Relaxed crystal structures

GdMg5Bi4 (P-3m1), relaxed in r2SCAN+rVV10:
{"group": "P-3m1", "cell": {"a": 4.705, "c": 14.826}, "sites": [["Gd", "1a", 0, 0, 0], ["Mg", "1b", 0, 0, 0.5], ["Mg", "2d", "1/3", "2/3", 0.1891], ["Mg", "2d", "1/3", "2/3", 0.677], ["Bi", "2d", "1/3", "2/3", 0.3895], ["Bi", "2d", "1/3", "2/3", 0.8794]]}

GdMg3 (Fm-3m), relaxed in r2SCAN+rVV10:
{"group": "Fm-3m", "cell": {"a": 7.314}, "sites": [["Gd", "4a", 0, 0, 0], ["Mg", "4b", 0.5, 0.5, 0.5], ["Mg", "8c", 0.25, 0.25, 0.25]]}

Mg7Bi (P-6m2), relaxed in r2SCAN+rVV10:
{"group": "P-6m2", "cell": {"a": 6.413, "c": 5.213}, "sites": [["Bi", "1a", 0, 0, 0], ["Mg", "3j", 0.5009, 0.4991, 0], ["Mg", "3k", 0.1718, 0.8282, 0.5], ["Mg", "1f", "2/3", "1/3", 0.5]]}

Mg7Bi (Fm-3m), relaxed in r2SCAN+rVV10:
{"group": "Fm-3m", "cell": {"a": 9.062}, "sites": [["Bi", "4a", 0, 0, 0], ["Mg", "4b", 0.5, 0.5, 0.5], ["Mg", "24d", 0, 0.25, 0.25]]}

MgBi (P-3m1), relaxed in r2SCAN+rVV10:
{"group": "P-3m1", "cell": {"a": 4.607, "c": 20.181}, "sites": [["Mg", "2d", "1/3", "2/3", 0.0471], ["Mg", "2c", 0, 0, 0.1851], ["Mg", "2d", "1/3", "2/3", 0.6869], ["Bi", "2d", "1/3", "2/3", 0.8981], ["Bi", "2d", "1/3", "2/3", 0.2679], ["Bi", "2d", "1/3", "2/3", 0.5372]]}

MgBi (R-3m), relaxed in r2SCAN+rVV10:
{"group": "R-3m", "cell": {"a": 4.652, "c": 54.423}, "sites": [["Mg", "6c", 0, 0, 0.3509], ["Mg", "6c", 0, 0, 0.0676], ["Mg", "6c", 0, 0, 0.2154], ["Bi", "6c", 0, 0, 0.2958], ["Bi", "6c", 0, 0, 0.4319], ["Bi", "6c", 0, 0, 0.1513]]}

Mg9Bi8 (R3m), relaxed in r2SCAN+rVV10:
{"group": "R3m", "cell": {"a": 4.642, "c": 79.439}, "sites": [["Mg", "3a", 0, 0, 0.6667], ["Mg", "3a", 0, 0, 0.0321], ["Mg", "3a", 0, 0, 0.4002], ["Mg", "3a", 0, 0, 0.7575], ["Mg", "3a", 0, 0, 0.1249], ["Mg", "3a", 0, 0, 0.4931], ["Mg", "3a", 0, 0, 0.8504], ["Mg", "3a", 0, 0, 0.2178], ["Mg", "3a", 0, 0, 0.5857], ["Bi", "3a", 0, 0, 0.3447], ["Bi", "3a", 0, 0, 0.7201], ["Bi", "3a", 0, 0, 0.4383], ["Bi", "3a", 0, 0, 0.813], ["Bi", "3a", 0, 0, 0.5312], ["Bi", "3a", 0, 0, 0.9063], ["Bi", "3a", 0, 0, 0.2757], ["Bi", "3a", 0, 0, 0.6286]]}

Mg9Bi10 (R3m), relaxed in r2SCAN+rVV10:
{"group": "R3m", "cell": {"a": 4.63, "c": 91.18}, "sites": [["Mg", "3a", 0, 0, 0.3333], ["Mg", "3a", 0, 0, 0.028], ["Mg", "3a", 0, 0, 0.7251], ["Mg", "3a", 0, 0, 0.4127], ["Mg", "3a", 0, 0, 0.1091], ["Mg", "3a", 0, 0, 0.8061], ["Mg", "3a", 0, 0, 0.4937], ["Mg", "3a", 0, 0, 0.1902], ["Mg", "3a", 0, 0, 0.8872], ["Bi", "3a", 0, 0, 0.6768], ["Bi", "3a", 0, 0, 0.3801], ["Bi", "3a", 0, 0, 0.7584], ["Bi", "3a", 0, 0, 0.4611], ["Bi", "3a", 0, 0, 0.8393], ["Bi", "3a", 0, 0, 0.5423], ["Bi", "3a", 0, 0, 0.2406], ["Bi", "3a", 0, 0, 0.9248], ["Bi", "3a", 0, 0, 0.617], ["Bi", "3a", 0, 0, 0.3004]]}

Mg3Bi7 (R-3m), relaxed in r2SCAN+rVV10:
{"group": "R-3m", "cell": {"a": 4.579, "c": 108.01}, "sites": [["Mg", "6c", 0, 0, 0.3246], ["Mg", "6c", 0, 0, 0.0349], ["Mg", "6c", 0, 0, 0.3925], ["Bi", "6c", 0, 0, 0.3525], ["Bi", "6c", 0, 0, 0.2832], ["Bi", "6c", 0, 0, 0.42], ["Bi", "6c", 0, 0, 0.1009], ["Bi", "6c", 0, 0, 0.2104], ["Bi", "6c", 0, 0, 0.4708], ["Bi", "6c", 0, 0, 0.1593]]}

GdMg (P4/mmm), relaxed in r2SCAN+rVV10:
{"group": "P4/mmm", "cell": {"a": 3.933, "c": 3.609}, "sites": [["Gd", "1a", 0, 0, 0], ["Mg", "1d", 0.5, 0.5, 0.5]]}

Mg9Bi8 (R-3m), relaxed in r2SCAN+rVV10:
{"group": "R-3m", "cell": {"a": 4.595, "c": 79.042}, "sites": [["Mg", "3a", 0, 0, 0], ["Mg", "6c", 0, 0, 0.3684], ["Mg", "6c", 0, 0, 0.2743], ["Mg", "6c", 0, 0, 0.0941], ["Mg", "6c", 0, 0, 0.4624], ["Bi", "6c", 0, 0, 0.3124], ["Bi", "6c", 0, 0, 0.4063], ["Bi", "6c", 0, 0, 0.2181], ["Bi", "6c", 0, 0, 0.156]]}

Mg11Bi8 (P-3m1), relaxed in r2SCAN+rVV10:
{"group": "P-3m1", "cell": {"a": 9.326, "c": 7.275}, "sites": [["Mg", "3e", 0.5, 0, 0], ["Mg", "6i", 0.166, 0.834, 0.6337], ["Mg", "2d", "1/3", "2/3", 0.3736], ["Bi", "6i", 0.1674, 0.8326, 0.2216], ["Bi", "2d", "1/3", "2/3", 0.7871]]}

Mg7Bi5 (R-3m), relaxed in r2SCAN+rVV10:
{"group": "R-3m", "cell": {"a": 4.612, "c": 53.985}, "sites": [["Bi", "3a", 0, 0, 0], ["Bi", "6c", 0, 0, 0.7266], ["Bi", "6c", 0, 0, 0.1362], ["Mg", "3b", 0, 0, 0.5], ["Mg", "6c", 0, 0, 0.3613], ["Mg", "6c", 0, 0, 0.0802], ["Mg", "6c", 0, 0, 0.7822]]}

Mg7Bi5 (R3m), relaxed in r2SCAN+rVV10:
{"group": "R3m", "cell": {"a": 4.631, "c": 56.253}, "sites": [["Mg", "3a", 0, 0, 0.3858], ["Mg", "3a", 0, 0, 0.7675], ["Mg", "3a", 0, 0, 0.1511], ["Mg", "3a", 0, 0, 0.5186], ["Mg", "3a", 0, 0, 0.9009], ["Mg", "3a", 0, 0, 0.2835], ["Mg", "3a", 0, 0, 0.6512], ["Bi", "3a", 0, 0, 0.3351], ["Bi", "3a", 0, 0, 0.0736], ["Bi", "3a", 0, 0, 0.4654], ["Bi", "3a", 0, 0, 0.2048], ["Bi", "3a", 0, 0, 0.5966]]}

Mg11Bi8 (P-3m1), relaxed in PBE:
{"group": "P-3m1", "cell": {"a": 9.43, "c": 7.361}, "sites": [["Mg", "3e", 0.5, 0, 0], ["Mg", "6i", 0.1669, 0.8331, 0.6283], ["Mg", "2d", "1/3", "2/3", 0.3714], ["Bi", "6i", 0.1662, 0.8338, 0.2179], ["Bi", "2d", "1/3", "2/3", 0.7895]]}

Mg11Bi8 (P3m1), relaxed in PBE:
{"group": "P3m1", "cell": {"a": 9.244, "c": 7.496}, "sites": [["Mg", "1a", 0, 0, 0], ["Mg", "3d", 0.5099, 0.4901, -0.0682], ["Mg", "3d", 0.1802, 0.8198, 0.5571], ["Mg", "3d", 0.84, 0.16, 0.3092], ["Mg", "1c", "2/3", "1/3", 0.5775], ["Bi", "3d", 0.1817, 0.8183, 0.1638], ["Bi", "3d", 0.8407, 0.1593, 0.7163], ["Bi", "1b", "1/3", "2/3", 0.76], ["Bi", "1c", "2/3", "1/3", 0.1723]]}

Mg4Bi3 (P63/mmc), relaxed in PBE:
{"group": "P6_3/mmc", "cell": {"a": 4.656, "c": 21.446}, "sites": [["Mg", "4f", "1/3", "2/3", 0.0439], ["Mg", "4e", 0, 0, 0.1757], ["Bi", "4f", "1/3", "2/3", 0.9009], ["Bi", "2c", "1/3", "2/3", 0.25]]}

Mg4Bi3 (I-43d), relaxed in r2SCAN+rVV10:
{"group": "I-43d", "cell": {"a": 8.948}, "sites": [["Mg", "16c", 0.0833, 0.0833, 0.0833], ["Bi", "12a", 0.375, 0, 0.25]]}

Mg4Bi3 (R3c), relaxed in PBE:
{"group": "R3c", "cell": {"a": 12.731, "c": 7.953}, "sites": [["Mg", "6a", 0, 0, 0.203], ["Mg", "18b", 0.8896, 0.2773, 0.6463], ["Bi", "18b", 0.833, 0.0404, 0.4535]]}

GdMg2 (Fd-3m), relaxed in r2SCAN+rVV10:
{"group": "Fd-3m", "origin": 2, "cell": {"a": 8.588}, "sites": [["Gd", "8a", 0.125, 0.125, 0.125], ["Mg", "16d", 0.5, 0.5, 0.5]]}

GdMg2 (Fd-3m), relaxed in PBE:
{"group": "Fd-3m", "origin": 2, "cell": {"a": 8.606}, "sites": [["Gd", "8a", 0.125, 0.125, 0.125], ["Mg", "16d", 0.5, 0.5, 0.5]]}
